Relaxed structures: amorphous SiO2/HfO2 with an oxide layer of 75% Zr and 25% Te

Each slab has the added oxide between SiO2 below and HfO2 above. Learned potentials melted, quenched and relaxed it. DFT then relaxed only its middle, for up to 12 steps.

A slab (Hf24O112Si24Te2Zr6), relaxed in r2SCAN:
168
Lattice="10.5 0 0 0 10.5 0 0 0 30" pbc="T T F"
O 0.84 8.941 5.487
O 9.098 7.178 5.73
O 5.346 7.885 5.806
O 3.725 9.862 5.75
O 6.382 10.398 5.941
O 8.989 4.465 5.992
O 1.665 0.791 6.054
O 8.192 1.866 6.147
O 2.261 3.598 6.218
O 4.191 5.452 6.183
O 6.791 5.821 6.207
Si 2.143 9.735 6.191
Si 9.937 8.491 6.266
Si 5.168 9.394 6.374
O 8.937 9.77 6.356
Si 8.383 5.905 6.476
Si 5.375 6.476 6.605
Si 7.77 0.373 6.655
Si 1.586 2.216 6.816
Si 9.028 3.075 6.844
O 0.037 2.566 7.022
Si 2.922 4.879 7.01
O 1.899 6.135 7.249
O 2.336 8.826 7.553
O 10.449 7.977 7.721
Si 1.474 7.513 8.029
O 5.347 9.317 8.003
O 8.534 5.994 8.101
O 2.355 1.893 8.203
O 5.153 6.781 8.202
O 7.542 0.557 8.25
O 8.458 3.424 8.342
O 3.437 4.273 8.441
Si 5.214 8.133 9.117
Si 8.52 4.809 9.212
Si 2.932 2.97 9.256
O 1.74 7.235 9.594
Si 7.204 10.227 9.701
O 6.582 8.649 9.842
O 4.246 2.351 9.94
O 7.113 4.885 9.999
O 9.772 4.943 10.2
O 4.07 8.233 10.255
O 6.24 0.803 10.377
O 1.956 3.43 10.471
Si 2.483 8.153 10.676
O 8.427 9.958 10.732
O 1.659 9.504 10.862
Si 5.269 1.853 11.085
O 0.875 1.353 11.532
Si 6.795 4.599 11.56
O 6.066 3.15 11.714
Si 9.787 4.984 11.831
Si 1.431 2.826 11.892
O 5.817 5.795 12.072
O 2.73 7.477 12.137
Si 0.944 10.35 12.078
O 4.465 1.029 12.209
O 8.245 4.684 12.302
O 0.088 6.277 12.335
Si 8.467 9.442 12.316
O 0.153 3.704 12.37
O 10.042 9.794 12.577
Hf 4.688 7.14 12.859
O 8.195 7.961 12.866
O 2.499 2.75 13.118
O 7.394 10.39 13.161
O 1.878 10.221 13.398
Hf 1.433 6.848 13.713
O 5.406 8.695 13.82
Zr 3.456 1.006 13.908
O 3.63 5.926 13.914
Si 6.353 9.944 14.338
O 1.242 5.143 14.655
O 10.418 7.868 14.663
O 5.383 0.677 14.796
O 9.067 5.491 14.807
Te 8.624 7.303 15.109
Zr 3.39 4.332 15.215
O 2.363 7.923 15.186
Te 10.321 3.968 15.255
O 3.772 2.327 15.431
O 9.553 10.356 15.42
O 2.612 0.142 15.717
Zr 0.886 9.581 15.714
O 7.15 9.604 15.738
O 5.427 4.09 15.752
O 1.533 3.115 15.854
O 7.612 1.68 16.064
Si 8.263 0.211 16.333
Hf 5.716 2.309 16.388
O 3.083 5.358 16.803
Zr 2.304 1.675 16.997
O 10.167 4.551 17.005
O 9.153 7.5 16.999
O 4.677 7.974 17.025
Zr 2.82 7.28 17.082
O 0.609 0.643 17.26
O 1.135 8.428 17.354
O 8.548 0.024 17.94
O 4.114 1.986 17.854
O 6.395 2.058 18.527
Si 5.259 7.84 18.524
O 1.375 2.699 18.741
O 1.316 6.204 18.722
O 6.391 6.709 18.663
Hf 10.203 7.692 18.675
O 3.138 10.063 18.73
Hf 0.045 4.408 18.929
O 5.852 9.367 18.931
Hf 10.108 0.981 19.02
Hf 4.816 0.671 19.199
O 9.2 2.937 19.248
O 3.85 7.346 19.313
O 0.244 9.598 19.41
O 9.261 5.825 19.455
O 8.681 8.14 19.984
Zr 7.42 2.543 20.185
O 3.603 4.441 20.298
Hf 7.456 6.327 20.277
Hf 7.467 9.635 20.336
Hf 2.013 9.829 20.335
Hf 2.553 6.14 20.369
O 8.651 0.778 20.463
Hf 2.508 2.828 20.455
O 3.561 1.141 20.648
O 6.763 4.434 20.711
O 6.169 0.874 20.81
O 0.98 1.076 20.78
O 1.057 4.463 20.799
O 1.43 7.892 20.834
O 6.337 7.947 20.96
O 2.264 2.703 22.486
O 7.512 2.714 22.477
O 2.266 6.209 22.484
O 7.516 6.2 22.477
O 2.262 9.705 22.485
O 7.51 9.702 22.477
O 4.986 2.707 22.672
O 10.238 2.707 22.672
O 4.989 6.206 22.67
O 10.241 6.208 22.677
O 4.985 9.707 22.673
O 10.236 9.707 22.671
Hf 0.855 0.956 22.968
Hf 6.102 0.957 22.96
Hf 0.858 4.457 22.968
Hf 6.109 4.456 22.963
Hf 0.857 7.958 22.97
Hf 6.104 7.957 22.959
Hf 3.523 2.705 24.068
Hf 8.771 2.706 24.061
Hf 3.526 6.205 24.066
Hf 8.77 6.204 24.063
Hf 3.52 9.705 24.068
Hf 8.769 9.705 24.061
O 2.229 0.955 24.439
O 7.479 0.958 24.425
O 2.235 4.458 24.438
O 7.482 4.458 24.438
O 2.232 7.958 24.441
O 7.48 7.953 24.429
O 4.672 0.956 24.492
O 9.919 0.956 24.489
O 4.676 4.455 24.49
O 9.923 4.454 24.491
O 4.674 7.955 24.489
O 9.921 7.957 24.493

A slab (Hf24O112Si24Te2Zr6), relaxed in r2SCAN:
168
Lattice="10.5 0 0 0 10.5 0 0 0 29" pbc="T T F"
O 9.739 0.756 5.013
O 1.187 9.284 5.143
O 9.006 8.667 5.341
O 8.738 3.546 5.44
O 8.251 6.157 5.425
Si 10.173 9.781 5.599
O 3.973 8.956 5.742
O 2.245 6.961 5.8
O 6.047 0.08 5.858
Si 9.345 2.083 5.924
O 5.645 2.652 5.95
O 3.972 4.904 5.949
O 6.487 8.022 6.011
Si 2.411 8.58 6.015
Si 8.047 7.609 6.138
Si 8.325 4.835 6.362
Si 5.438 9.182 6.418
O 3.032 2.526 6.468
O 0.265 2.458 6.59
Si 4.377 3.445 6.581
Si 6.451 1.424 6.662
Si 2.793 5.747 6.728
O 8.058 1.578 6.784
Si 1.647 2.975 7.222
O 1.712 4.614 7.2
O 6.914 4.845 7.209
O 10.213 9.863 7.22
O 9.506 5.06 7.474
O 2.159 9.079 7.551
O 8.411 7.379 7.747
O 3.34 6.514 8.041
O 4.755 3.789 8.142
O 0.404 7.352 8.144
O 5.422 9.258 8.061
O 5.941 1.275 8.195
Si 0.667 8.96 8.164
Si 9.608 6.411 8.373
Si 6.05 4.673 8.59
O 1.731 2.239 8.652
Si 5.113 0.081 8.95
O 3.541 0.409 9.025
O 5.556 6.04 9.295
Si 2.033 0.833 9.445
O 0.958 10.045 9.405
Si 3.973 6.423 9.533
O 7.001 3.785 9.562
O 9.429 6.185 9.951
O 3.71 7.84 10.312
O 5.661 10.3 10.427
O 3.35 5.273 10.496
O 2.047 1.354 10.966
Si 7.592 3.273 10.956
O 7.865 1.671 11.108
O 9.097 3.899 11.24
Si 9.654 5.424 11.36
O 7.519 8.636 11.532
Si 6.207 9.533 11.732
O 0.684 5.335 11.78
Si 3.561 8.291 11.887
O 2.615 9.583 12.125
O 6.761 3.844 12.21
Zr 2.565 5.218 12.294
Si 2.466 0.69 12.368
O 5.039 8.658 12.424
Si 7.956 0.982 12.592
O 8.757 6.063 12.583
O 6.576 0.187 12.845
O 3.062 7.045 12.776
O 3.908 1.294 12.861
O 9.162 10.437 12.971
Zr 8.753 8.317 13.146
O 1.288 1.118 13.389
O 3.247 3.752 13.422
O 8.315 2.139 13.677
Zr 8.073 4.297 13.673
O 0.061 7.917 13.756
Si 4.038 2.458 14.011
Zr 10.205 1.301 14.515
O 9.864 3.812 14.592
O 5.473 2.914 14.65
O 7.867 8.215 14.85
O 7.043 5.211 15.084
O 3.3 1.752 15.279
O 1.406 6.048 15.45
O 0.088 9.992 15.458
Hf 0.373 7.875 15.672
Te 4.237 9.077 15.66
O 4.178 5.46 15.88
O 2.6 8.137 15.984
O 9.412 6.389 16.117
O 8.613 0.879 16.232
Hf 0.193 4.634 16.223
O 0.557 1.974 16.265
Hf 5.5 4.192 16.256
Hf 7.421 6.885 16.319
O 5.484 7.837 16.254
Te 6.937 1.041 17.026
Zr 2.603 2.069 17.044
O 2.005 4.023 17.027
Hf 2.782 6.191 17.07
O 4.364 10.194 17.175
Hf 10.397 0.228 17.406
O 4.491 3.071 17.574
O 6.735 5.172 17.605
O 1.84 0.237 17.721
O 10.405 8.732 17.722
O 9.822 3.923 17.96
O 0.835 6.125 17.957
O 7.444 2.565 18.099
O 7.563 7.443 18.252
O 7.229 10.225 18.259
O 3.324 7.919 18.413
Si 8.924 2.832 18.817
O 3.642 5.354 18.771
O 9.699 1.448 18.896
Hf 3.361 10.044 19.056
O 3.372 1.552 19.152
Hf 7.158 5.557 19.513
Hf 3.839 3.454 19.605
Hf 0.322 5.05 19.575
Zr 0.108 8.037 19.67
Hf 7.004 8.719 19.651
O 9.268 6.366 19.87
Hf 3.642 6.916 20.038
O 5.772 6.91 19.987
O 8.722 3.89 20.069
O 5.15 9.526 20.09
O 1.917 3.948 20.183
O 5.6 4.219 20.19
O 8.923 9.163 20.189
O 1.813 9.346 20.151
O 1.599 6.604 20.269
O 0.128 2.807 21.833
O 3.652 2.808 21.835
O 7.14 2.805 21.838
O 0.142 8.058 21.831
O 3.662 8.059 21.828
O 7.152 8.056 21.833
O 0.143 0.085 22.024
O 3.648 0.087 22.022
O 7.146 0.087 22.031
O 0.145 5.333 22.031
O 3.65 5.334 22.032
O 7.146 5.336 22.037
Hf 1.895 4.227 22.315
Hf 5.398 4.221 22.324
Hf 8.892 4.221 22.321
Hf 1.897 9.476 22.308
Hf 5.399 9.472 22.312
Hf 8.894 9.471 22.314
Hf 0.14 1.558 23.416
Hf 3.644 1.557 23.416
Hf 7.142 1.558 23.424
Hf 0.148 6.81 23.417
Hf 3.653 6.812 23.416
Hf 7.151 6.812 23.423
O 1.893 0.417 23.834
O 5.39 0.412 23.839
O 8.895 0.412 23.841
O 1.887 2.857 23.783
O 5.392 2.855 23.801
O 8.886 2.855 23.799
O 1.899 5.67 23.84
O 5.398 5.666 23.848
O 8.901 5.665 23.845
O 1.903 8.11 23.78
O 5.403 8.108 23.791
O 8.899 8.107 23.794

A slab (Hf24O112Si24Te2Zr6), relaxed in r2SCAN:
168
Lattice="10.5 0 0 0 10.5 0 0 0 29" pbc="T T F"
O 8.508 2.124 5.212
O 8 7.351 5.223
O 0.157 7.94 5.179
O 2.84 7.321 5.262
O 0.565 1.267 5.366
O 5.411 6.386 5.427
O 2.162 9.77 5.376
O 5.884 2.443 5.451
O 3.276 1.653 5.583
O 7.429 4.682 5.58
O 9.048 9.944 5.578
Si 9.534 1 5.845
Si 1.643 8.293 5.759
Si 9.2 8.319 5.829
Si 7.337 3.072 5.885
Si 6.974 6.236 5.898
Si 1.981 0.748 5.992
Si 3.934 6.487 6.121
O 3.195 5.057 6.346
Si 4.66 1.943 6.401
O 4.979 0.571 7.217
O 9.583 1.3 7.448
O 9.196 7.953 7.432
O 1.437 8.235 7.356
O 7.467 2.858 7.493
O 4.41 3.12 7.49
O 7.012 6.582 7.5
O 1.915 0.639 7.637
Si 3.121 4.091 7.634
O 4.149 7.168 7.563
O 1.792 3.168 7.766
O 7.395 0.229 8.063
Si 8.22 1.629 8.252
Si 5.835 0.018 8.47
Si 8.152 7.243 8.46
Si 1.863 1.843 8.729
O 5.378 9.021 8.773
Si 1.255 8.363 8.945
Si 4.168 7.957 8.953
O 3.179 4.821 9.063
O 9.031 5.935 9.08
O 2.794 8.726 9.4
O 0.042 9.344 9.459
O 0.923 6.929 9.577
O 0.624 1.585 9.831
O 8.185 2.113 9.762
O 2.958 2.426 9.804
O 8.106 8.188 9.785
O 5.886 0.758 9.967
O 0.798 4.426 9.961
Si 10.361 5.783 10.018
O 4.592 6.905 10.078
Si 2.387 3.959 10.284
Si 9.27 9.149 10.488
Si 7.298 1.14 10.719
O 8.329 10.398 10.891
Si 0.438 1.929 11.436
Si 4.294 6.014 11.38
O 2.962 5.026 11.463
O 5.621 5.122 11.62
O 10.077 5.894 11.612
O 1.63 3.028 11.809
O 9.597 2.744 11.921
O 9.952 8.722 11.898
O 7.098 1.866 12.131
O 0.501 0.585 12.346
O 4.132 7.101 12.556
Zr 0.926 4.905 12.709
Te 6.279 8.521 12.807
Si 8.266 2.757 12.89
O 7.68 4.26 13.033
Si 0.269 9.588 13.033
Si 6.393 5.237 13.058
O 6.945 6.784 13.241
O 1.778 9.015 13.285
O 7.649 9.31 13.706
O 1.915 6.086 13.987
Hf 3.001 7.731 14.097
O 4.91 9.005 14.068
O 0.241 4.03 14.234
O 5.309 4.988 14.201
O 8.572 2.115 14.321
O 10.076 9.571 14.485
Te 2.359 1.514 14.727
O 3.056 3.271 15.005
Zr 8.424 9.425 15.699
O 6.856 0.267 15.786
O 0.871 1.872 15.793
O 3.57 0.752 15.932
Zr 1.279 4.372 15.939
O 6.503 3.395 16.038
Hf 4.73 4.349 15.991
O 3.533 8.107 15.999
Zr 7.829 2.056 16.14
O 6.812 8.187 16.138
Zr 5.202 9.463 16.184
O 2.925 5.411 16.531
O 0.206 5.849 16.531
O 9.156 0.427 16.977
O 5.312 5.891 17.138
O 9.062 2.972 17.602
O 4.56 3.155 17.702
O 8.829 8.323 17.695
O 5.082 0.3 17.792
O 1.605 3.136 17.776
O 1.786 0.343 17.92
Hf 3.487 6.957 17.863
Hf 0.098 1.518 17.962
Zr 6.883 6.938 18.043
O 1.609 7.852 17.974
O 5.111 8.296 17.999
Hf 3.486 1.439 18.161
O 8.499 5.703 18.173
Hf 10.269 6.853 18.165
O 3.353 5.346 19.218
Hf 8.738 4.025 19.323
O 10.365 0.119 19.449
Hf 5.173 4.111 19.419
O 0.139 5.322 19.433
Hf 1.731 9.362 19.417
O 7.075 0.14 19.516
Hf 1.763 4.161 19.503
O 6.317 5.65 19.48
Hf 8.672 9.53 19.453
Hf 5.323 9.647 19.512
O 3.487 0.102 19.736
O 10.424 2.769 19.811
O 6.964 3.066 19.778
O 3.37 8.035 19.834
O 7.015 8.114 19.799
O 3.375 2.755 19.899
O 10.392 8.09 19.902
O 1.68 3.946 21.529
O 8.678 3.946 21.524
O 5.177 3.952 21.526
O 1.681 9.194 21.528
O 5.178 9.201 21.524
O 8.675 9.197 21.525
O 1.677 1.417 21.72
O 5.177 1.424 21.718
O 8.678 1.42 21.72
O 1.677 6.667 21.722
O 5.178 6.674 21.725
O 8.678 6.669 21.715
Hf 3.427 2.537 22.01
Hf 6.928 2.538 22.007
Hf 10.429 2.534 22.01
Hf 3.426 7.786 22.012
Hf 6.928 7.788 22.008
Hf 10.428 7.783 22.007
Hf 1.677 5.197 23.113
Hf 5.177 5.201 23.113
Hf 8.677 5.2 23.107
Hf 1.677 10.447 23.112
Hf 8.676 10.449 23.11
Hf 5.177 10.451 23.108
O 3.427 1.097 23.536
O 6.926 1.098 23.534
O 10.427 1.095 23.539
O 3.428 3.905 23.485
O 6.928 3.906 23.481
O 10.427 3.904 23.481
O 3.425 6.346 23.54
O 6.93 6.348 23.535
O 10.425 6.346 23.536
O 3.429 9.155 23.485
O 6.928 9.156 23.483
O 10.426 9.153 23.479

A slab (Hf24O112Si24Te2Zr6), relaxed in r2SCAN:
168
Lattice="10.5 0 0 0 10.5 0 0 0 30" pbc="T T F"
O 2.934 7.616 5.367
O 2.021 5.082 5.521
O 2.283 10.496 5.735
O 10.009 3.853 5.886
O 4.697 5.555 5.925
O 1.854 2.555 6.14
O 7.084 4.106 6.141
Si 3.159 6.142 6.051
Si 2.674 8.983 6.249
Si 1.091 3.98 6.319
O 6.705 0.15 6.5
Si 2.622 1.268 6.719
O 4.266 1.364 6.707
Si 8.585 3.684 6.732
O 9.384 10.019 6.696
Si 6.032 5.204 6.815
O 4.204 9.258 6.826
Si 5.177 0.056 7.106
O 8.49 2.088 7.076
O 6.965 6.523 7.069
O 1.292 8.655 7.08
Si 8.154 0.487 7.227
O 9.471 7.399 7.299
Si 10.236 8.835 7.492
O 2.877 6.383 7.638
O 1.141 4.42 7.885
O 8.774 4.814 7.913
Si 8.352 6.4 7.931
O 2.164 1.002 8.279
O 5.543 4.683 8.289
Si 2.068 5.465 8.701
O 5.476 10.496 8.669
O 8.065 0.122 8.805
O 10.206 9.215 9.072
O 0.937 6.3 9.44
O 8.042 6.771 9.452
O 3.23 4.822 9.627
Si 4.853 4.967 9.745
Si 2.497 1.27 9.86
Si 9.042 10.018 9.928
O 4.074 1.684 9.985
Si 5.391 0.723 10.124
O 5.209 6.457 10.341
O 1.718 2.541 10.523
O 2.11 10.377 10.618
O 6.745 1.427 10.703
O 9.337 0.877 10.774
O 5.34 3.922 10.898
Si 8.382 7.292 10.923
O 8.291 8.914 10.886
Si 0.863 6.464 11.029
O 4.929 10.183 11.236
O 1.896 7.672 11.287
O 9.847 6.853 11.379
Si 8.113 1.664 11.592
O 1.24 5.02 11.695
Si 1.877 9.234 11.753
O 8.315 3.247 11.945
Si 1.741 3.448 11.884
O 7.303 6.465 11.918
Si 5.61 6.787 11.892
Si 4.88 3.466 12.4
O 3.253 3.582 12.491
O 5.699 8.27 12.476
O 0.52 9.424 12.58
Si 4.705 9.511 12.666
O 3.112 9.273 12.818
O 5.171 1.939 12.915
O 0.714 2.759 12.927
O 4.577 6.099 12.893
O 8.318 0.983 13.077
Zr 7.99 4.714 13.4
O 5.914 4.184 13.46
O 9.641 5.807 13.695
Zr 9.846 1.798 14.052
O 5.093 10.222 14.06
Si 5.065 1.296 14.409
Te 0.83 5.333 14.539
O 1.464 7.088 14.466
Zr 0.538 8.888 14.54
O 0.656 0.454 14.781
O 8.907 3.488 14.765
Zr 4.928 5.643 14.884
O 7.183 5.91 14.961
O 9.275 8.336 15.085
O 3.815 1.872 15.227
O 6.393 1.478 15.398
O 3.001 4.944 15.411
O 5.007 7.353 15.85
O 1.047 2.933 16.18
O 5.308 4.132 16.21
O 10.313 5.488 16.18
Hf 8.458 6.922 16.18
O 9.433 1.489 16.329
Hf 3.173 3.271 16.509
O 1.327 9.263 16.493
Hf 0.799 0.79 16.821
Zr 9.52 3.515 16.806
Te 6.707 1.131 17.219
O 7.291 8.18 17.352
O 7.555 2.816 17.508
O 8.284 5.182 17.646
Hf 5.146 8.068 17.629
O 4.802 10.037 17.718
O 2.47 1.59 17.775
O 9.766 7.538 17.786
O 3.176 7.497 17.996
O 5.247 2.054 18.062
Hf 5.981 4.176 18.091
O 3.801 4.205 18.269
Hf 1.253 8.267 18.252
O 0.008 10.435 18.507
O -0.001 3.704 18.648
O 5.423 6.166 18.703
Hf 3.681 0.625 19.034
O 1.2 6.253 18.96
Zr 9.729 5.71 19.11
Hf 8.463 8.693 19.079
Hf 3.157 5.87 19.322
O 2.368 9.606 19.394
O 8.107 6.878 19.765
O 6.099 8.656 19.796
O 6.593 3.916 20.028
O 10.418 8.428 20.007
Hf 0.906 3.108 20.471
O 8.077 10.051 20.522
O 2.272 1.39 20.596
O 2.517 4.419 20.613
Hf 6.067 6.766 20.567
Hf 0.677 10.222 20.56
O 4.855 0.853 20.721
O 3.834 7.149 20.757
O 9.871 4.566 20.89
O 10.2 1.447 21.003
Hf 6.228 10.023 21.509
Hf 6.079 3.27 21.804
O 5.19 5.194 21.786
O 7.061 1.59 22.105
O 7.578 6.404 22.051
O 5.607 7.924 22.28
O 2.08 9.732 22.279
O 1.715 3.088 22.404
O 1.934 6.348 22.419
O 10.091 9.707 22.403
Hf 3.291 1.096 22.541
Hf 8.897 0.953 22.693
O 4.339 2.914 22.694
Hf 3.234 4.709 22.718
Hf 8.93 4.776 22.659
O 9.976 6.566 22.657
Hf 3.522 8.133 22.728
O 9.585 2.872 22.898
O 4.518 10.056 22.966
Hf 8.593 8.075 23.064
O 7.59 9.869 23.062
O 7.021 4.288 23.438
Hf 6.147 6.152 23.517
O 4.152 6.299 23.779
Hf 0.898 9.806 23.992
Hf 0.722 2.921 24.098
Hf 0.837 6.459 24.118
O 2.11 1.137 24.204
O 10.106 0.956 24.386
O 2.103 4.563 24.427
O 10.127 4.746 24.439
O 2.191 8.184 24.358
O 7.423 7.279 24.469
O 10.164 8.216 24.543

A slab (Hf24O112Si24Te2Zr6), relaxed in r2SCAN:
168
Lattice="10.5 0 0 0 10.5 0 0 0 30" pbc="T T F"
O 0.076 7.246 5.381
O 2.615 6.814 5.557
O 7.717 6.801 5.91
O 5.443 2.107 6.048
O 3.907 4.44 5.962
O 1.752 9.341 6.023
O 6.523 4.466 6.099
Si 1.427 7.761 6.133
O 3.986 0.092 6.207
O 5.176 6.732 6.199
Si 9.23 7.217 6.31
Si 3.738 6.014 6.39
O 6.92 10.473 6.393
Si 5.208 3.607 6.525
O 9.103 8.836 6.496
Si 5.449 0.635 6.727
Si 6.545 5.991 6.666
Si 2.524 10.424 6.955
O 1.488 1.186 7.181
Si 8.323 10.082 7.164
O 9.348 0.839 7.366
O 10.342 3.313 7.395
O 9.539 5.99 7.354
O 1.266 7.563 7.749
Si 0.108 1.765 7.875
O 3.376 6.123 7.975
O 5.057 3.62 8.141
Si 10.142 4.735 8.175
O 5.37 0.556 8.347
O 6.45 5.825 8.317
O 2.964 9.984 8.474
O 7.96 9.428 8.59
Si 2.001 6.512 8.746
O 1.083 5.178 8.786
Si 5.653 4.68 9.204
Si 4.172 0.146 9.352
O 9.18 4.505 9.444
O 0.18 1.612 9.477
O 5.243 9.426 9.902
Si 6.902 9.549 9.934
O 6.734 3.847 10.079
O 2.273 7.318 10.108
O 3.675 1.348 10.244
O 4.552 5.182 10.32
O 1.031 9.7 10.253
Si 8.131 4.403 10.641
O 7.121 0.461 10.731
Si 0.365 0.604 10.742
O 7.373 8.292 10.864
Si 2.023 8.649 10.994
O 7.876 5.786 11.406
O 3.384 9.404 11.502
O 9.59 0.367 11.65
O 1.438 1.35 11.725
Si 2.986 1.733 11.652
O 3.222 3.294 11.725
O 8.691 3.251 11.682
Si 3.95 4.727 11.756
Si 7.843 7.285 12.034
O 2.746 5.639 12.337
O 9.376 7.615 12.429
O 1.352 8.253 12.371
Zr 7.82 1 12.479
O 0.553 4.093 12.674
O 3.707 1.017 12.907
O 5.155 4.557 12.852
Si 4.084 9.91 12.927
Si 9.603 3.508 13.04
O 5.71 9.99 13.105
Si 0.182 7.727 13.314
Si 1.633 5.086 13.419
O 7.012 7.441 13.409
O 9.573 2.035 13.68
O 6.638 2.411 13.693
O 8.721 4.53 13.943
O 0.732 6.338 13.907
O 8.3 10.144 13.874
O 3.53 9.003 14.107
Te 5.092 3.269 14.291
Zr 10.337 0.338 14.624
O 0.222 8.751 14.577
Zr 6.709 9.038 14.606
O 2.311 4.429 14.701
O 1.671 0.355 15.375
O 5.684 4.594 15.543
Zr 2.294 8.341 15.589
O 3.423 6.615 15.748
Te 8.363 4.238 15.801
O 8.446 6.068 16.042
O 10.168 3.804 16.09
O 5.65 8.11 16.203
O 9.627 0.804 16.3
O 4.628 0.86 16.304
O 7.109 10.113 16.318
O 1.02 6.856 16.559
Hf 2.218 5.15 16.677
Hf 5.229 6.246 16.751
Hf 2.714 1.012 17.018
O 2.196 3.027 16.973
O 3.072 9.287 17.049
O 9.047 8.377 17.409
Zr 5.311 9.9 17.457
Hf 9.786 6.602 17.563
Zr 8.665 10.287 17.777
Hf 0.219 2.893 17.88
O 3.683 5.747 18.122
O 0.894 4.916 18.216
O 6.454 5.946 18.215
O 1.15 1.138 18.357
O 8.947 4.877 18.536
O 3.872 0.508 18.723
O 9.141 1.685 18.707
O 6.858 0.049 18.778
O 4.656 8.377 19.354
O 10.385 7.037 19.514
O 10.137 9.702 19.477
O 6.73 3.164 19.782
Hf 7.155 5.039 19.833
O 0.404 3.099 19.957
Hf 3.737 6.591 20.048
Hf 0.101 1.124 20.24
Hf 0.152 5.058 20.178
O 2.384 8.206 20.337
Hf 3.7 9.9 20.304
Hf 7.039 1.337 20.352
Hf 0.501 8.464 20.708
O 1.99 5.621 20.831
O 5.361 5.689 20.785
O 1.763 0.095 20.916
O 5.375 0.356 20.956
O 8.791 0.629 21.007
O 8.821 5.391 20.972
O 7.129 1.748 22.545
O 0.132 1.753 22.548
O 3.623 1.753 22.547
O 0.136 7 22.529
O 3.619 7.001 22.53
O 7.129 6.995 22.527
O 0.131 4.471 22.741
O 3.631 4.472 22.741
O 7.13 4.466 22.731
O 0.134 9.725 22.731
O 3.629 9.725 22.731
O 7.131 9.721 22.724
Hf 1.881 0.344 23.028
Hf 5.381 0.338 23.023
Hf 8.882 0.338 23.024
Hf 1.88 5.588 23.019
Hf 5.381 5.582 23.014
Hf 8.881 5.582 23.014
Hf 0.131 3.001 24.135
Hf 3.631 3.002 24.134
Hf 7.131 2.999 24.131
Hf 0.133 8.248 24.115
Hf 3.629 8.25 24.116
Hf 7.131 8.247 24.11
O 1.88 1.706 24.51
O 5.381 1.703 24.501
O 8.88 1.701 24.503
O 1.879 6.955 24.494
O 5.379 6.954 24.481
O 8.882 6.951 24.482
O 1.881 9.398 24.547
O 5.383 9.394 24.542
O 8.88 9.391 24.54
O 5.384 4.148 24.553
O 8.877 4.146 24.552
O 1.881 4.15 24.554
